Relaxed structures from a DFT study of interstitial N in ZnO (P63mc)

They can include metastable forms, forms that only their symmetry keeps from distorting, and reference structures, such as a clean host or a free molecule. Many lattices were held, and may come from another functional. Learned potentials proposed many of the starting structures, and made any amorphous part.

A supercell with the defect (1 N, 36 O and 36 Zn atoms, net moment 1 μB), relaxed in r2SCAN:
73
Lattice="1.6177 -8.4059 -5.2115 -1.6177 8.4059 -5.2115 9.7063 0 -5.2115" pbc="T T T"
O 8.095 -0.917 -13.63
Zn 9.717 -1.862 -13.032
Zn 8.131 0.955 -13.027
O 9.643 -1.981 -11.062
O 6.494 -1.816 -11.051
O 8.051 6.574 -11.078
O 8.062 -4.711 -11.044
O 4.874 0.9 -11.023
O 8.089 0.969 -11.043
O 6.462 3.735 -11.035
Zn 1.623 -0.94 -10.519
Zn 3.236 1.84 -10.5
Zn 9.676 -3.815 -10.395
Zn 6.526 -3.656 -10.416
Zn 4.856 -0.955 -10.391
Zn 8.127 -0.906 -10.434
Zn 6.441 1.873 -10.399
Zn 4.858 4.686 -10.402
Zn 8.037 4.743 -10.418
O 1.614 -1.001 -8.556
O 3.239 -3.76 -8.467
O 8.082 -0.921 -8.46
O -0.003 1.891 -8.522
O 3.239 1.888 -8.516
O 8.109 -6.538 -8.422
O 6.487 -3.71 -8.442
O 9.691 -3.74 -8.431
O 4.842 -0.936 -8.418
O 6.437 1.865 -8.429
O 1.623 4.659 -8.418
O 4.863 4.685 -8.433
O 8.069 4.671 -8.449
O 4.952 -6.494 -8.328
Zn 1.616 0.918 -7.992
Zn 6.526 -7.509 -7.772
Zn 8.078 -4.673 -7.795
Zn 1.609 -4.608 -7.774
Zn 4.867 -4.611 -7.776
Zn 3.213 -1.881 -7.839
Zn 9.688 -1.865 -7.832
Zn 6.475 -1.849 -7.802
Zn 4.808 0.938 -7.818
Zn 8.028 0.914 -7.773
Zn -0.007 3.73 -7.828
Zn 3.252 3.727 -7.825
Zn 6.466 3.731 -7.806
Zn 1.635 6.533 -7.817
Zn 4.857 6.548 -7.811
N 1.615 0.481 -6.114
O 3.243 -7.481 -5.937
O 3.295 -1.992 -5.866
O -0.053 3.839 -5.858
O 3.298 3.828 -5.854
O 1.644 6.531 -5.853
O 1.62 -4.668 -5.813
O 4.889 -4.681 -5.819
O 6.47 -1.86 -5.83
O 4.847 0.931 -5.833
O 8.069 0.92 -5.812
Zn 1.633 -6.563 -5.294
Zn 3.265 -3.815 -5.171
Zn 1.623 -1.209 -5.189
Zn 4.825 -0.949 -5.226
Zn 8.072 -0.931 -5.177
O 1.617 1.502 -5.196
Zn 6.479 1.846 -5.18
Zn 1.623 4.66 -5.232
Zn 3.501 2.077 -5.056
Zn -0.26 2.094 -5.049
O 4.859 -0.938 -3.251
O 1.622 -0.964 -3.242
O -0.093 1.914 -3.111
Zn 1.621 0.966 -2.762

A supercell with the defect (1 N, 36 O and 36 Zn atoms, net moment 1 μB), relaxed in HSE06:
73
Lattice="1.6177 -8.4059 -5.2115 -1.6177 8.4059 -5.2115 9.7063 0 -5.2115" pbc="T T T"
O 8.095 -0.916 -13.632
Zn 9.715 -1.863 -13.032
Zn 8.128 0.956 -13.026
O 9.641 -1.978 -11.06
O 6.491 -1.818 -11.051
O 8.051 6.571 -11.078
O 8.062 -4.708 -11.043
O 4.873 0.903 -11.026
O 8.087 0.971 -11.041
O 6.462 3.736 -11.035
Zn 1.621 -0.943 -10.517
Zn 3.239 1.844 -10.496
Zn 9.675 -3.812 -10.398
Zn 6.522 -3.658 -10.417
Zn 4.855 -0.952 -10.395
Zn 8.122 -0.907 -10.433
Zn 6.439 1.874 -10.401
Zn 4.857 4.687 -10.404
Zn 8.04 4.741 -10.419
O 1.614 -1.005 -8.554
O 3.24 -3.759 -8.461
O 8.081 -0.92 -8.458
O -0.004 1.891 -8.515
O 3.243 1.887 -8.511
O 8.107 -6.537 -8.423
O 6.486 -3.71 -8.441
O 9.692 -3.74 -8.432
O 4.843 -0.935 -8.42
O 6.439 1.866 -8.429
O 1.624 4.657 -8.42
O 4.863 4.687 -8.433
O 8.07 4.67 -8.448
O 4.947 -6.495 -8.331
Zn 1.618 0.913 -8.005
Zn 6.522 -7.506 -7.775
Zn 8.079 -4.672 -7.798
Zn 1.61 -4.612 -7.775
Zn 4.868 -4.615 -7.778
Zn 3.216 -1.882 -7.837
Zn 9.688 -1.866 -7.832
Zn 6.474 -1.848 -7.803
Zn 4.812 0.938 -7.817
Zn 8.032 0.918 -7.777
Zn -0.006 3.732 -7.828
Zn 3.253 3.728 -7.825
Zn 6.466 3.733 -7.809
Zn 1.635 6.531 -7.816
Zn 4.859 6.55 -7.812
N 1.615 0.48 -6.118
O 3.243 -7.48 -5.924
O 3.295 -1.989 -5.862
O -0.051 3.835 -5.855
O 3.294 3.825 -5.851
O 1.642 6.531 -5.852
O 1.619 -4.667 -5.813
O 4.887 -4.679 -5.818
O 6.471 -1.859 -5.829
O 4.85 0.933 -5.829
O 8.071 0.922 -5.815
Zn 1.631 -6.559 -5.288
Zn 3.265 -3.812 -5.174
Zn 1.622 -1.211 -5.188
Zn 4.827 -0.948 -5.224
Zn 8.074 -0.928 -5.181
O 1.617 1.487 -5.215
Zn 6.483 1.848 -5.183
Zn 1.622 4.662 -5.228
Zn -0.255 2.089 -5.052
Zn 3.496 2.073 -5.059
O 1.622 -0.965 -3.24
O 4.858 -0.938 -3.247
O -0.087 1.913 -3.114
Zn 1.621 0.962 -2.75

A supercell with the defect (1 N, 36 O and 36 Zn atoms, net moment 1 μB), relaxed in PBEsol:
73
Lattice="1.6177 -8.4059 -5.2115 -1.6177 8.4059 -5.2115 9.7063 0 -5.2115" pbc="T T T"
O 8.095 -0.918 -13.633
Zn 9.717 -1.864 -13.033
Zn 8.132 0.953 -13.026
O 9.643 -1.982 -11.064
O 6.495 -1.815 -11.053
O 8.052 6.574 -11.079
O 8.062 -4.709 -11.045
O 4.873 0.903 -11.025
O 8.087 0.971 -11.043
O 6.461 3.736 -11.037
Zn 1.622 -0.938 -10.513
Zn 3.234 1.839 -10.494
Zn 9.679 -3.815 -10.396
Zn 6.526 -3.655 -10.416
Zn 4.857 -0.953 -10.394
Zn 8.129 -0.906 -10.433
Zn 6.439 1.876 -10.399
Zn 4.856 4.688 -10.405
Zn 8.036 4.744 -10.418
O 1.616 -1.002 -8.551
O 3.239 -3.763 -8.467
O 8.083 -0.922 -8.461
O 0 1.888 -8.518
O 3.236 1.885 -8.514
O 8.069 4.668 -8.45
O 8.11 -6.539 -8.423
O 6.486 -3.711 -8.443
O 9.692 -3.742 -8.433
O 4.843 -0.937 -8.421
O 6.434 1.864 -8.429
O 1.623 4.657 -8.421
O 4.862 4.685 -8.436
O 4.95 -6.498 -8.333
Zn 1.617 0.913 -7.97
Zn 6.527 -7.51 -7.773
Zn 8.078 -4.673 -7.798
Zn 1.608 -4.612 -7.775
Zn 4.867 -4.614 -7.777
Zn 3.216 -1.885 -7.838
Zn 9.691 -1.867 -7.832
Zn 6.476 -1.848 -7.803
Zn 4.805 0.936 -7.817
Zn 8.026 0.914 -7.774
Zn -0.006 3.728 -7.831
Zn 3.252 3.725 -7.828
Zn 6.465 3.732 -7.808
Zn 1.634 6.531 -7.817
Zn 4.858 6.548 -7.812
N 1.615 0.49 -6.099
O 3.243 -7.482 -5.938
O 3.296 -1.993 -5.867
O -0.051 3.841 -5.86
O 3.296 3.831 -5.857
O 1.643 6.533 -5.853
O 1.62 -4.672 -5.815
O 4.888 -4.682 -5.82
O 6.468 -1.858 -5.831
O 4.848 0.933 -5.832
O 8.071 0.921 -5.814
Zn 1.635 -6.566 -5.287
Zn 3.263 -3.815 -5.173
Zn 1.624 -1.201 -5.196
Zn 4.823 -0.948 -5.224
Zn 8.072 -0.93 -5.179
O 1.617 1.509 -5.194
Zn 6.482 1.848 -5.18
Zn 1.623 4.665 -5.23
Zn 3.51 2.086 -5.055
Zn -0.269 2.102 -5.048
O 4.858 -0.939 -3.25
O 1.622 -0.967 -3.244
O -0.092 1.909 -3.116
Zn 1.621 0.96 -2.758

A supercell with the defect (1 N, 36 O and 36 Zn atoms, net moment 1 μB), relaxed in RPBE:
73
Lattice="1.6177 -8.4059 -5.2115 -1.6177 8.4059 -5.2115 9.7063 0 -5.2115" pbc="T T T"
O 8.097 -0.917 -13.624
Zn 9.723 -1.858 -13.031
Zn 8.141 0.958 -13.03
O 9.644 -1.989 -11.063
O 6.498 -1.806 -11.053
O 8.049 6.582 -11.081
O 8.057 -4.718 -11.046
O 4.875 0.893 -11.019
O 8.091 0.971 -11.049
O 6.462 3.732 -11.035
Zn 1.624 -0.934 -10.523
Zn 3.233 1.834 -10.507
Zn 9.673 -3.826 -10.392
Zn 6.533 -3.646 -10.418
Zn 4.857 -0.962 -10.383
Zn 8.139 -0.901 -10.44
Zn 6.44 1.871 -10.4
Zn 4.86 4.688 -10.402
Zn 8.032 4.752 -10.421
O 1.615 -0.991 -8.557
O 3.239 -3.766 -8.473
O 8.083 -0.922 -8.467
O 0.002 1.893 -8.53
O 3.235 1.888 -8.523
O 8.069 4.672 -8.451
O 8.111 -6.541 -8.421
O 6.486 -3.71 -8.445
O 9.687 -3.74 -8.428
O 4.842 -0.941 -8.412
O 6.431 1.862 -8.429
O 1.624 4.659 -8.412
O 4.866 4.686 -8.433
O 4.961 -6.496 -8.32
Zn 1.616 0.925 -7.97
Zn 6.535 -7.521 -7.767
Zn 8.074 -4.676 -7.796
Zn 1.609 -4.603 -7.77
Zn 4.866 -4.607 -7.775
Zn 3.207 -1.886 -7.844
Zn 9.69 -1.863 -7.835
Zn 6.479 -1.848 -7.801
Zn 4.798 0.936 -7.822
Zn 8.017 0.907 -7.77
Zn -0.009 3.727 -7.834
Zn 3.256 3.723 -7.83
Zn 6.469 3.73 -7.809
Zn 1.635 6.534 -7.813
Zn 4.857 6.548 -7.812
N 1.611 0.497 -6.093
O 3.245 -7.483 -5.956
O 3.292 -2.001 -5.873
O -0.057 3.846 -5.866
O 3.302 3.835 -5.861
O 1.62 -4.67 -5.81
O 4.892 -4.682 -5.816
O 6.468 -1.859 -5.829
O 4.843 0.923 -5.839
O 8.068 0.917 -5.809
O 1.644 6.528 -5.848
Zn 1.639 -6.571 -5.303
Zn 3.265 -3.822 -5.164
Zn 1.625 -1.207 -5.191
Zn 4.815 -0.953 -5.232
Zn 8.068 -0.933 -5.169
O 1.617 1.523 -5.18
Zn 6.475 1.838 -5.179
Zn 1.623 4.653 -5.238
Zn -0.284 2.112 -5.037
Zn 3.526 2.092 -5.048
O 4.858 -0.943 -3.257
O 1.624 -0.964 -3.24
O -0.101 1.911 -3.1
Zn 1.622 0.968 -2.778
